Relaxed structures from a DFT study of an O vacancy near the interface of HfO2/SiO2 on Si(001)

They can include metastable forms and reference structures, such as a clean host or a free molecule. Learned potentials proposed many of the starting structures, and made any amorphous part.

A periodic cell (H4Hf33O129Si122, charge -2), relaxed in r2SCAN:
288
Lattice="10.8885 0 0 0 10.8885 0 1.0762 -0.3654 37.9438" pbc="T T T"
O 2.845 2.73 0.098
O 8.307 8.111 0.151
Si 4.026 3.852 0.279
Si 9.453 9.266 0.252
Si 1.587 1.733 0.409
Si 1.993 7.046 0.369
Si 4.086 9.384 0.402
Si 7.191 6.974 0.483
Si 7.501 1.795 0.561
Si 9.166 3.574 0.591
Si 0.23 8.142 1.528
Si 2.812 0.048 1.599
Si 5.662 2.774 1.639
Si 8.472 0.016 1.699
Si 3.016 5.46 1.707
Si 5.619 8.194 1.723
Si 0.09 2.763 1.836
Si 8.294 5.384 1.779
Si 4.254 1.376 2.962
Si 9.769 6.792 2.983
Si 1.513 9.528 2.986
Si 7.018 9.572 3.03
Si 6.911 4.102 3.143
Si 1.546 4.156 3.056
Si 4.328 6.805 3.114
Si 9.769 1.294 3.179
Si 5.613 0.025 4.369
Si 2.91 2.736 4.36
Si 8.332 2.704 4.424
Si 0.197 5.489 4.426
Si 2.895 8.187 4.372
Si 8.386 8.165 4.351
Si 5.627 5.465 4.516
Si 0.238 10.834 4.479
Si 1.587 1.37 5.772
Si 6.961 1.363 5.769
Si 4.231 4.08 5.786
Si 9.714 4.091 5.762
Si 1.547 6.846 5.77
Si 7.039 6.835 5.783
Si 4.268 9.541 5.75
Si 9.71 9.498 5.781
Si 2.929 0.018 7.145
Si 8.337 -0.004 7.104
Si 5.612 2.728 7.127
Si 11.083 2.723 7.117
Si 2.888 5.467 7.122
Si 8.368 5.452 7.147
Si 5.648 8.187 7.12
Si 11.067 8.16 7.147
Si 4.287 1.378 8.517
Si 9.693 1.363 8.465
Si 1.538 4.108 8.484
Si 6.975 4.082 8.484
Si 4.279 6.806 8.472
Si 9.714 6.811 8.523
Si 1.541 9.533 8.48
Si 7 9.546 8.498
Si 11.029 -0.021 9.82
Si 8.322 2.71 9.843
Si 2.931 2.781 9.842
Si 2.928 8.18 9.822
Si 5.661 0.023 9.864
Si 5.624 5.441 9.853
Si 11.066 5.44 9.863
Si 8.343 8.181 9.874
Si 1.527 1.38 11.081
Si 9.646 4.099 11.193
Si 1.57 6.815 11.173
Si 6.956 6.819 11.215
Si 4.309 9.526 11.186
Si 7.003 1.358 11.277
Si 4.299 4.101 11.281
Si 9.686 9.541 11.268
Si 2.917 0.064 12.414
Si 11.013 2.66 12.435
Si 11.103 8.148 12.542
Si 2.942 5.534 12.591
Si 8.314 5.488 12.585
Si 5.627 8.172 12.617
Si 8.277 -0.053 12.698
Si 5.686 2.746 12.671
Si 1.494 4.064 13.689
Si 1.602 9.59 13.772
Si 4.266 1.3 13.905
Si 9.733 1.326 13.933
Si 9.666 6.901 13.93
Si 6.949 4.225 14.061
Si 4.271 6.869 14.062
Si 7 9.377 14.157
Si 2.591 2.509 15.021
Si 10.886 5.237 15.025
Si 8.684 3.027 15.146
Si 0.471 0.158 15.204
Si 3.267 8.746 15.19
Si 5.093 10.361 15.193
Si 6.05 6.048 15.371
Si 8.989 8.671 15.386
O 1.515 1.405 15.553
O 9.82 4.12 15.663
H 0.808 5.833 16.117
O 3.07 3.31 16.37
O 8.17 2.242 16.505
H 5.335 -0.081 16.6
O 2.518 8.657 16.702
O 11.305 10.383 16.728
O 5.236 5.549 16.77
O 8.904 8.067 16.995
Si 1.354 9.38 17.582
Si 2.642 3.381 17.916
Si 7.893 2.752 18.001
O 6.517 3.597 17.974
O 10.099 5.927 18.032
O 1.117 3.968 18.09
Si 5.356 4.715 18.111
Si 9.829 7.521 18.192
O 11.267 8.272 18.268
O 9.27 3.478 18.522
O 2.741 1.901 18.561
O 3.866 4.231 18.595
Si 10.554 4.496 18.635
O 2.075 10.217 18.79
O 7.51 1.522 18.97
O 5.94 5.612 19.347
Si 2.147 0.767 19.521
O 9.053 7.731 19.657
O 0.64 1.285 19.898
O 6.73 10.087 19.991
Si 7.591 0.568 20.245
O 10.772 4.726 20.227
O 9.185 0.271 20.456
Si 6.402 5.188 20.828
O 3.008 0.637 20.89
Si 10.457 1.045 21.049
O 7.854 4.548 21.118
Si 9.233 7.987 21.237
Hf 6.044 8.797 21.283
O 5.312 4.146 21.473
O 7.128 1.226 21.647
O 6.395 6.654 21.557
O 10.375 8.969 21.64
O 3.289 5.769 21.684
Hf 9.756 4.473 21.812
O 10.08 2.421 21.911
O 4.192 8.244 21.922
O 9.369 6.584 22.113
O 7.879 8.555 22.061
O 2.856 3.168 22.197
Si 3.914 4.373 22.213
O 1.587 7.714 22.157
O 11.118 0.298 22.336
Si 3.048 7.197 22.383
O 5.47 10.259 22.57
Hf 3.168 1.054 22.796
Hf 0.732 9.251 23.133
O 11.313 4.824 23.16
Hf 7.606 6.629 23.338
O 2.629 9.97 23.293
Hf 6.617 0.858 23.52
O 4.937 1.96 23.573
O 1.616 1.829 23.765
O 6.49 5.004 23.846
Hf 10.464 1.555 23.946
O 3.868 4.602 23.875
O 8.438 1.994 24.014
O 8.881 4.873 23.979
O 3.37 7.21 24.06
O 5.911 7.611 24.079
Hf 4.483 9.195 24.114
Hf 1.867 3.841 24.186
Hf 10.45 6.049 24.731
O 11.489 7.844 24.667
O 10.656 10.616 24.733
O 8.749 7.465 24.797
O 6.242 10.159 24.897
Hf 7.531 3.612 25.023
Hf 5.065 5.931 25.002
O 3.741 0.355 25.067
O 11.014 3.083 25.268
O 6.604 1.682 25.547
O 1.397 5.495 25.478
Hf 4.56 2.211 25.706
O 2.735 3.026 25.92
O 5.613 4.021 25.964
Hf 2.179 7.332 26.013
O 3.738 8.785 26.028
O 6.719 6.285 26.345
O 3.778 6.035 26.522
O 8.622 9.783 26.527
O 9.81 6.009 26.613
Hf 6.834 -0.226 26.753
Hf 8.316 7.599 26.784
Hf 10.542 10.431 26.785
O 1.473 0.785 26.856
O 8.018 3.769 26.92
O 1.301 9.133 26.872
Hf 3.048 10.489 26.897
O 9.941 1.461 27.043
Hf 0.956 2.724 27.156
O 4.718 0.915 27.358
O 6.512 8.834 27.562
Hf 6.526 4.925 27.902
O 9.992 7.96 28.022
O 1.963 6.919 28.077
O 7.284 1.144 28.199
O 10.407 3.923 28.208
O 2.247 3.808 28.327
Hf 8.893 2.505 28.381
O 4.908 3.705 28.491
Hf 3.399 5.481 28.501
O 8.044 6.179 28.559
Hf 9.974 5.865 28.745
O 5.239 6.41 28.857
O 2.789 9.732 28.869
O 10.635 10.345 28.874
Hf 0.852 8.523 28.976
Hf 5.606 1.891 29.197
O 0.934 1.877 29.352
O 7.309 3.474 29.408
Hf 5.771 8.348 29.384
O 5.421 10.506 29.67
O 3.733 1.521 29.892
O 11.083 6.946 30.113
Hf 2.365 2.983 30.2
O 9.291 1.89 30.278
O 2.907 5.129 30.386
O 7.385 8.215 30.363
Hf 3.614 10.379 30.523
Hf 10.908 0.499 30.584
O 9.544 4.673 30.739
O 4.412 8.488 30.891
O 0.93 9.37 30.887
O 5.856 2.511 31.238
Hf 7.935 3.252 31.395
O 1.951 0.864 31.601
O 1.058 3.694 31.655
Si 7.715 8.408 31.932
Si 10.58 4.51 31.958
O 3.506 3.389 32.067
O 7.072 4.937 32.063
Hf 11.169 7.876 32.137
O 9.175 7.844 32.188
O 9.885 0.096 32.273
O 2.396 7.221 32.255
O 7.468 9.955 32.307
Si 4.835 2.606 32.511
Hf 2.515 5.192 32.46
O 7.811 1.708 32.618
O 11.238 5.821 32.62
O 6.505 7.595 32.75
O 3.21 9.844 32.701
Si 8.412 0.25 32.919
O 4.261 1.12 32.873
O 4.725 5.952 32.934
Si 2.746 0.482 32.992
Hf 4.055 7.96 32.957
O 9.755 3.599 33.058
Si 6.374 5.942 33.085
O 5.44 3.322 33.843
O 11.184 8.732 33.921
O 1.916 0.782 34.305
O 2.441 5.205 34.416
O 8.258 0.07 34.538
O 7.181 5.835 34.495
Si 9.974 3.443 34.725
O 3.411 7.621 34.808
O 11.501 2.887 35.049
O 8.774 2.514 35.237
O 9.247 7.469 35.217
O 3.477 2.542 35.303
O 9.629 4.919 35.268
Si 1.947 1.959 35.438
Si 5.105 2.801 35.374
Si 2.435 6.458 35.44
Si 10.742 8.145 35.354
O 6.187 1.568 35.502
Si 8.475 6.065 35.469
Si 7.801 1.244 35.556
O 11.811 6.982 35.699
O 5.431 3.807 36.609
O 10.796 9.224 36.59
O 1.852 1.267 36.892
O 2.85 5.887 36.898
O 8.146 0.782 37.047
O 7.847 5.997 36.958
H 5.806 9.59 37.129
H 10.716 3.62 37.196
O 4.082 7.883 37.853

A periodic cell (H4Hf33O129Si122), relaxed in r2SCAN:
288
Lattice="10.8885 0 0 0 10.8885 0 1.0762 -0.3654 37.9438" pbc="T T T"
O 2.909 2.656 0.111
O 8.379 8.041 0.176
Si 4.073 3.797 0.269
Si 9.504 9.214 0.252
Si 1.635 1.675 0.389
Si 2.046 6.987 0.354
Si 4.159 9.315 0.395
Si 7.551 1.738 0.542
Si 7.246 6.915 0.478
Si 9.23 3.51 0.581
Si 0.29 8.086 1.521
Si 5.718 2.717 1.628
Si 2.873 10.87 1.576
Si 3.068 5.394 1.697
Si 5.685 8.128 1.729
Si 8.522 10.844 1.691
Si 0.15 2.696 1.833
Si 8.355 5.317 1.765
Si 4.322 1.3 2.943
Si 9.836 6.718 2.967
Si 1.592 9.454 2.973
Si 7.088 9.499 3.03
Si 6.984 4.027 3.128
Si 1.614 4.08 3.051
Si 4.405 6.714 3.1
Si 9.838 1.216 3.166
Si 2.978 8.098 4.348
Si 8.458 8.084 4.345
Si 8.402 2.626 4.406
Si 2.982 2.652 4.35
Si 0.265 5.411 4.412
Si 5.679 10.837 4.356
Si 5.706 5.375 4.513
Si 0.312 10.753 4.464
Si 7.042 1.278 5.747
Si 9.79 4.001 5.741
Si 1.641 6.751 5.745
Si 4.349 9.443 5.727
Si 1.666 1.279 5.764
Si 4.316 3.979 5.778
Si 7.121 6.742 5.784
Si 9.8 9.405 5.768
Si 0.264 2.634 7.098
Si 5.693 2.617 7.12
Si 2.972 5.367 7.103
Si 8.469 5.358 7.141
Si 0.291 8.068 7.123
Si 5.72 8.093 7.113
Si 3.007 10.787 7.122
Si 8.424 10.799 7.075
Si 4.381 1.219 8.49
Si 9.779 1.26 8.45
Si 1.628 3.997 8.456
Si 7.055 3.991 8.454
Si 4.329 6.724 8.466
Si 9.869 6.702 8.498
Si 1.626 9.433 8.492
Si 7.11 9.444 8.461
Si 2.985 2.599 9.768
Si 8.4 2.607 9.802
Si 5.698 5.361 9.801
Si 8.519 8.109 9.796
Si 11.118 10.772 9.831
Si 0.333 5.347 9.878
Si 2.98 8.073 9.871
Si 5.748 10.741 9.859
Si 1.638 1.225 11.119
Si 4.344 3.935 11.119
Si 9.79 3.96 11.117
Si 7.134 6.748 11.059
Si 7.095 1.218 11.216
Si 4.415 9.356 11.236
Si 1.669 6.716 11.309
Si 9.816 9.426 11.292
Si 11.109 2.557 12.425
Si 8.426 5.371 12.404
Si 3.041 -0.082 12.479
Si 5.717 2.61 12.496
Si 3.106 5.303 12.578
Si 5.833 7.961 12.583
Si 11.148 8.058 12.722
Si 8.384 10.754 12.664
Si 1.485 4.034 13.702
Si 6.888 4.215 13.734
Si 5.089 5.988 13.756
Si 9.759 1.298 13.922
Si 4.292 1.36 13.889
Si 1.83 9.418 13.926
Si 9.498 6.766 13.972
Si 6.96 9.46 14.101
Si 10.819 5.186 15.033
Si 2.614 2.549 15.051
Si 8.567 3.018 15.127
Si 0.602 0.158 15.176
Si 5.181 10.578 15.264
Si 7.797 7.755 15.535
O 1.623 1.363 15.593
O 9.754 4.049 15.625
Si 3.53 8.848 15.651
Si 5.265 7.031 15.787
H 0.734 5.793 16.119
O 3.04 3.37 16.395
O 7.98 2.29 16.469
H 5.725 0.182 16.564
O 11.143 10.334 16.61
O 4.976 6.029 17.045
O 8.593 7.986 16.993
O 2.519 8.878 16.979
O 6.389 3.857 17.717
Si 1.158 9.477 17.663
Si 7.693 2.899 17.949
Si 2.543 3.451 17.937
O 1.001 4.023 18.04
O 9.96 5.954 17.972
Si 5.224 4.902 18.162
Si 9.62 7.524 18.18
O 11.034 8.319 18.17
O 9.117 3.547 18.44
O 2.625 1.97 18.573
O 3.761 4.322 18.603
Si 10.425 4.532 18.615
O 1.679 10.382 18.893
O 7.202 1.765 18.986
O 5.894 5.653 19.418
Si 1.968 0.92 19.603
O 8.889 7.767 19.641
O 11.416 1.565 19.999
O 6.615 10.239 19.984
Si 7.428 0.756 20.232
O 10.647 4.773 20.189
O 9.046 0.527 20.33
O 2.881 0.72 20.916
Si 6.348 5.274 20.912
Si 10.291 1.216 21.078
O 7.797 4.63 21.156
Si 9.151 8.086 21.216
Hf 5.978 8.932 21.306
O 5.251 4.227 21.521
O 10.344 9.046 21.498
O 6.35 6.768 21.579
O 7.016 1.353 21.668
O 3.237 5.858 21.674
Hf 9.698 4.595 21.848
O 4.132 8.337 21.901
O 9.949 2.558 21.985
O 9.294 6.702 22.111
O 1.527 7.803 22.125
O 7.828 8.696 22.053
O 2.797 3.253 22.218
Si 3.845 4.467 22.24
O 10.876 0.371 22.338
Si 2.987 7.289 22.37
O 5.363 10.381 22.581
Hf 3.105 1.136 22.832
Hf 11.525 9.328 23.089
O 11.27 4.94 23.158
O 2.521 10.056 23.284
Hf 7.549 6.745 23.368
Hf 6.535 0.956 23.556
O 4.861 2.066 23.62
O 1.515 1.891 23.729
O 6.438 5.111 23.836
O 3.787 4.714 23.888
Hf 10.37 1.619 23.993
O 8.351 2.064 24.041
O 8.827 4.965 23.977
O 3.308 7.311 24.046
O 5.849 7.716 24.09
Hf 4.4 9.285 24.124
Hf 1.795 3.913 24.189
O 11.434 7.917 24.632
O 10.599 -0.223 24.736
Hf 10.395 6.129 24.751
O 8.706 7.554 24.819
O 6.181 10.238 24.894
Hf 7.465 3.702 25.026
Hf 5.01 6.019 25.005
O 3.674 0.421 25.055
O 10.956 3.17 25.27
O 1.343 5.569 25.486
O 6.536 1.754 25.577
Hf 4.511 2.282 25.756
O 2.674 3.081 25.9
O 5.551 4.098 25.939
Hf 2.121 7.403 26
O 3.685 8.856 26.028
O 6.681 6.33 26.34
O 3.723 6.114 26.515
O 8.564 9.84 26.541
O 9.759 6.068 26.628
Hf 6.773 -0.185 26.765
O 1.418 0.842 26.843
Hf 8.262 7.657 26.81
Hf 10.486 10.484 26.786
O 7.965 3.82 26.918
O 1.24 9.181 26.869
Hf 2.983 10.543 26.91
O 9.889 1.519 27.015
Hf 0.904 2.781 27.159
O 4.661 0.932 27.359
O 6.461 8.866 27.558
Hf 6.478 4.967 27.906
O 9.929 8.008 28.049
O 1.912 6.975 28.072
O 7.242 1.181 28.198
O 10.357 3.968 28.209
O 2.211 3.856 28.314
Hf 8.846 2.547 28.378
O 4.878 3.693 28.441
Hf 3.333 5.543 28.487
O 7.987 6.222 28.57
Hf 9.919 5.906 28.762
O 5.189 6.431 28.849
O 2.737 9.779 28.865
O 10.596 10.397 28.87
Hf 11.687 8.567 28.979
Hf 5.576 1.923 29.21
O 0.907 1.923 29.342
O 7.273 3.517 29.41
Hf 5.741 8.369 29.391
O 5.387 10.52 29.658
O 3.706 1.546 29.896
O 11.049 6.977 30.115
Hf 2.346 3.019 30.188
O 9.258 1.927 30.269
O 2.893 5.156 30.376
O 7.356 8.231 30.368
Hf 3.583 10.4 30.519
Hf 10.883 0.54 30.58
O 9.517 4.702 30.75
O 4.377 8.504 30.884
O 0.893 9.402 30.884
O 5.836 2.53 31.237
Hf 7.912 3.278 31.397
O 1.925 0.888 31.599
O 1.043 3.724 31.644
Si 7.691 8.437 31.935
Si 10.562 4.533 31.961
O 3.492 3.415 32.061
O 7.055 4.961 32.07
Hf 11.146 7.899 32.135
O 9.154 7.881 32.2
O 9.863 0.125 32.262
O 2.377 7.243 32.257
O 7.439 9.988 32.29
Si 4.813 2.624 32.509
Hf 2.499 5.216 32.452
O 7.793 1.737 32.629
O 11.219 5.844 32.624
O 3.188 9.861 32.694
O 6.486 7.623 32.761
Si 8.391 0.273 32.906
O 4.238 1.14 32.87
O 4.711 5.973 32.938
Si 2.725 0.498 32.985
Hf 4.036 7.98 32.959
O 9.757 3.604 33.061
Si 6.36 5.968 33.09
O 5.432 3.324 33.844
O 11.189 8.729 33.933
O 1.906 0.787 34.308
O 2.432 5.199 34.409
O 8.258 0.068 34.525
O 7.176 5.853 34.499
Si 9.98 3.439 34.722
O 3.403 7.622 34.816
O 11.507 2.888 35.066
O 9.253 7.465 35.237
O 3.484 2.538 35.322
O 8.789 2.506 35.254
O 9.633 4.913 35.273
Si 1.953 1.958 35.439
Si 5.113 2.79 35.368
Si 2.437 6.447 35.434
Si 10.752 8.131 35.358
Si 7.812 1.235 35.547
O 6.199 1.561 35.507
Si 8.479 6.058 35.462
O 11.817 6.969 35.722
O 5.452 3.787 36.614
O 10.818 9.206 36.604
O 1.874 1.247 36.894
O 2.871 5.853 36.886
O 8.168 0.748 37.037
O 7.864 5.97 36.962
H 5.893 9.513 37.128
H 10.792 3.569 37.197
O 4.159 7.808 37.864

A periodic cell (H4Hf33O129Si122), relaxed in r2SCAN:
288
Lattice="10.8885 0 0 0 10.8885 0 1.0762 -0.3654 37.9438" pbc="T T T"
O 2.856 2.731 0.132
O 8.318 8.114 0.183
Si 9.465 9.267 0.249
Si 4.038 3.853 0.275
Si 1.594 1.733 0.407
Si 2.005 7.045 0.364
Si 4.102 9.387 0.404
Si 7.202 6.971 0.481
Si 7.514 1.796 0.556
Si 9.183 3.578 0.591
Si 0.243 8.145 1.531
Si 2.827 0.051 1.602
Si 5.677 2.779 1.643
Si 8.487 0.019 1.703
Si 3.032 5.463 1.71
Si 5.633 8.195 1.728
Si 0.102 2.766 1.841
Si 8.309 5.385 1.783
Si 4.27 1.378 2.966
Si 9.782 6.794 2.987
Si 1.529 9.532 2.988
Si 7.033 9.573 3.034
Si 6.928 4.105 3.148
Si 1.561 4.159 3.06
Si 4.344 6.807 3.118
Si 9.784 1.297 3.183
Si 5.627 0.026 4.374
Si 2.926 2.738 4.367
Si 8.349 2.707 4.431
Si 0.212 5.49 4.431
Si 2.911 8.191 4.377
Si 8.399 8.165 4.36
Si 5.647 5.47 4.525
Si 0.256 10.839 4.484
Si 1.604 1.374 5.784
Si 6.978 1.364 5.772
Si 4.249 4.084 5.789
Si 9.732 4.093 5.77
Si 1.564 6.848 5.773
Si 7.055 6.839 5.806
Si 4.281 9.545 5.758
Si 9.729 9.499 5.782
Si 8.357 -0.004 7.103
Si 0.21 2.73 7.132
Si 5.632 2.733 7.126
Si 2.906 5.473 7.123
Si 5.653 8.195 7.14
Si 2.946 0.02 7.159
Si 8.392 5.449 7.164
Si 11.087 8.163 7.152
Si 4.311 1.389 8.518
Si 9.708 1.357 8.47
Si 1.563 4.12 8.489
Si 6.991 4.08 8.494
Si 4.279 6.809 8.491
Si 9.745 6.814 8.536
Si 1.556 9.531 8.496
Si 7.022 9.556 8.504
Si 11.044 -0.02 9.833
Si 8.335 2.695 9.848
Si 2.954 2.791 9.84
Si 5.69 0.043 9.87
Si 5.636 5.445 9.855
Si 11.109 5.455 9.885
Si 2.926 8.177 9.857
Si 8.359 8.18 9.874
Si 1.556 1.385 11.07
Si 9.685 4.082 11.162
Si 6.974 6.817 11.213
Si 4.333 9.546 11.172
Si 7.016 1.365 11.317
Si 4.314 4.112 11.286
Si 1.577 6.827 11.258
Si 9.688 9.537 11.275
Si 2.957 0.085 12.396
Si 11.056 2.671 12.419
Si 8.339 5.446 12.536
Si 2.985 5.526 12.641
Si 5.647 8.193 12.601
Si 11.069 8.173 12.613
Si 8.305 -0.06 12.723
Si 5.678 2.758 12.694
Si 1.516 4.058 13.712
Si 1.651 9.614 13.748
Si 4.27 1.311 13.927
Si 9.77 1.342 13.902
Si 9.653 6.8 13.945
Si 7.036 4.177 14.057
Si 4.299 6.936 14.087
Si 6.953 9.427 14.169
Si 0.537 0.221 15.14
Si 2.615 2.522 15.051
Si 10.917 5.198 15.076
Si 8.736 2.974 15.192
Si 3.238 8.775 15.245
Si 6.096 5.996 15.316
Si 5.067 10.399 15.254
Si 7.985 7.619 15.443
O 1.555 1.41 15.621
O 9.859 4.076 15.701
H 0.819 5.848 16.145
O 3.096 3.344 16.371
O 8.207 2.169 16.516
O 11.115 10.289 16.527
H 5.363 -0.047 16.647
O 2.396 8.666 16.689
O 5.416 5.678 16.788
O 8.619 7.837 16.982
Si 1.174 9.392 17.51
Si 2.663 3.417 17.928
O 6.559 3.616 17.852
Si 7.901 2.72 18.008
O 10.044 5.876 18.014
O 1.135 4.006 18.078
Si 5.431 4.745 18.1
O 11.045 8.294 18.133
Si 9.665 7.442 18.178
O 9.29 3.423 18.513
O 3.919 4.288 18.522
O 2.739 1.94 18.575
Si 10.553 4.469 18.659
O 1.86 10.305 18.665
O 7.425 1.534 18.977
O 6.015 5.595 19.343
Si 2.068 0.8 19.5
O 8.95 7.694 19.643
O 0.593 1.371 19.898
O 6.701 10.075 19.985
Si 7.554 0.56 20.249
O 10.766 4.721 20.232
O 9.159 0.297 20.399
O 2.935 0.575 20.845
Si 6.419 5.183 20.851
Si 10.412 1.065 21.046
O 7.859 4.519 21.114
Si 9.202 7.982 21.225
Hf 6.027 8.801 21.314
O 5.304 4.147 21.451
O 10.385 8.945 21.545
O 6.407 6.656 21.553
O 7.111 1.206 21.654
O 3.276 5.753 21.663
Hf 9.75 4.475 21.84
O 10.044 2.427 21.921
O 4.174 8.226 21.881
O 9.342 6.585 22.098
O 1.574 7.697 22.132
O 7.878 8.577 22.071
O 2.865 3.14 22.159
Si 3.905 4.36 22.198
O 11.055 0.28 22.315
Si 3.035 7.183 22.366
O 5.412 10.274 22.571
Hf 3.156 1.03 22.762
Hf 0.705 9.229 23.098
O 11.316 4.826 23.156
O 2.595 9.956 23.271
Hf 7.6 6.641 23.359
Hf 6.595 0.848 23.536
O 4.911 1.947 23.573
O 1.606 1.809 23.724
O 6.487 5.006 23.828
O 3.853 4.593 23.855
Hf 10.449 1.534 23.953
O 8.423 1.978 24.016
O 8.879 4.868 23.968
O 3.36 7.204 24.042
O 5.894 7.617 24.062
Hf 4.451 9.194 24.124
Hf 1.858 3.822 24.178
O 11.484 7.827 24.643
Hf 10.446 6.036 24.744
O 10.647 10.594 24.722
O 8.752 7.462 24.804
O 6.232 10.147 24.89
Hf 7.518 3.604 25.018
Hf 5.052 5.92 24.99
O 3.726 0.327 25.053
O 11.014 3.065 25.255
O 6.588 1.67 25.544
O 1.393 5.476 25.477
Hf 4.55 2.193 25.709
O 2.727 3.006 25.901
O 5.597 4.006 25.935
Hf 2.169 7.316 26.007
O 3.725 8.771 26.026
O 6.714 6.266 26.326
O 3.771 6.024 26.509
O 8.612 9.771 26.526
O 9.805 5.995 26.618
Hf 6.828 -0.246 26.756
O 1.463 0.773 26.844
Hf 8.308 7.587 26.795
Hf 10.533 10.42 26.781
O 8.006 3.755 26.911
O 1.287 9.115 26.863
Hf 3.029 10.472 26.899
O 9.932 1.451 27.03
Hf 0.947 2.712 27.158
O 4.696 0.891 27.348
O 6.502 8.815 27.557
Hf 6.518 4.913 27.897
O 9.978 7.944 28.028
O 1.955 6.905 28.069
O 7.271 1.131 28.19
O 10.397 3.908 28.204
O 2.247 3.79 28.318
Hf 8.884 2.49 28.378
O 4.911 3.672 28.463
Hf 3.387 5.47 28.494
O 8.032 6.168 28.554
Hf 9.964 5.849 28.755
O 5.231 6.39 28.848
O 2.779 9.719 28.862
O 10.63 10.333 28.867
Hf 0.842 8.51 28.974
Hf 5.601 1.878 29.203
O 0.931 1.864 29.344
O 7.306 3.465 29.404
Hf 5.767 8.33 29.388
O 5.411 10.486 29.658
O 3.731 1.507 29.895
O 11.08 6.933 30.113
Hf 2.36 2.97 30.2
O 9.285 1.877 30.273
O 2.906 5.113 30.38
O 7.383 8.206 30.366
Hf 3.606 10.363 30.518
Hf 10.904 0.487 30.581
O 9.543 4.663 30.739
O 4.406 8.472 30.889
O 0.928 9.36 30.881
O 5.856 2.497 31.237
Hf 7.933 3.242 31.394
O 1.946 0.857 31.602
O 1.059 3.686 31.654
Si 7.714 8.401 31.935
Si 10.581 4.503 31.959
O 3.507 3.38 32.066
O 7.073 4.924 32.071
Hf 11.168 7.866 32.135
O 9.175 7.838 32.194
O 9.885 0.087 32.272
O 2.398 7.211 32.257
O 7.466 9.948 32.312
Si 4.834 2.595 32.51
Hf 2.518 5.184 32.459
O 7.814 1.703 32.626
O 11.239 5.814 32.622
O 3.209 9.836 32.697
O 6.504 7.586 32.752
Si 8.413 0.243 32.919
O 4.259 1.114 32.882
O 4.725 5.942 32.94
Si 2.745 0.473 32.991
Hf 4.057 7.952 32.956
O 9.76 3.592 33.062
Si 6.375 5.934 33.087
O 5.442 3.312 33.844
O 11.194 8.719 33.925
O 1.921 0.777 34.31
O 2.437 5.198 34.42
O 8.265 0.064 34.543
O 7.184 5.831 34.502
Si 9.979 3.438 34.724
O 3.414 7.616 34.814
O 11.505 2.882 35.064
O 9.254 7.465 35.235
O 3.484 2.535 35.324
O 8.783 2.511 35.252
O 9.635 4.913 35.277
Si 1.952 1.955 35.437
Si 5.111 2.793 35.372
Si 2.439 6.453 35.438
Si 10.751 8.137 35.356
O 6.196 1.565 35.517
Si 8.481 6.058 35.466
Si 7.809 1.24 35.554
O 11.82 6.981 35.725
O 5.437 3.801 36.614
O 10.801 9.222 36.596
O 1.857 1.267 36.902
O 2.864 5.885 36.903
O 7.859 5.993 36.966
O 8.154 0.78 37.054
H 5.826 9.594 37.136
H 10.746 3.634 37.205
O 4.095 7.887 37.872
